Relaxed crystal structures

La3Au3Sb4 (I-43d), relaxed in PBE:
{"group": "I-43d", "cell": {"a": 10.24}, "sites": [["La", "12a", 0.375, 0, 0.25], ["Au", "12b", 0.875, 0, 0.25], ["Sb", "16c", 0.0857, 0.0857, 0.0857]]}

Ba2AuBi (Fm-3m), relaxed in PBE:
{"group": "Fm-3m", "cell": {"a": 8.383}, "sites": [["Au", "4a", 0, 0, 0], ["Bi", "4b", 0.5, 0.5, 0.5], ["Ba", "8c", 0.25, 0.25, 0.25]]}

BaAuSb (P63/mmc), relaxed in PBE:
{"group": "P6_3/mmc", "cell": {"a": 4.834, "c": 9.439}, "sites": [["Ba", "2a", 0, 0, 0], ["Au", "2c", "1/3", "2/3", 0.25], ["Sb", "2d", "1/3", "2/3", 0.75]]}

YAuSn (F-43m), relaxed in PBE:
{"group": "F-43m", "cell": {"a": 6.739}, "sites": [["Sn", "4a", 0, 0, 0], ["Y", "4b", 0.5, 0.5, 0.5], ["Au", "4c", 0.25, 0.25, 0.25]]}

Pr3Au3Bi4 (I-43d), relaxed in PBE:
{"group": "I-43d", "cell": {"a": 10.377}, "sites": [["Pr", "12a", 0.375, 0, 0.25], ["Au", "12b", 0.875, 0, 0.25], ["Bi", "16c", 0.0891, 0.0891, 0.0891]]}
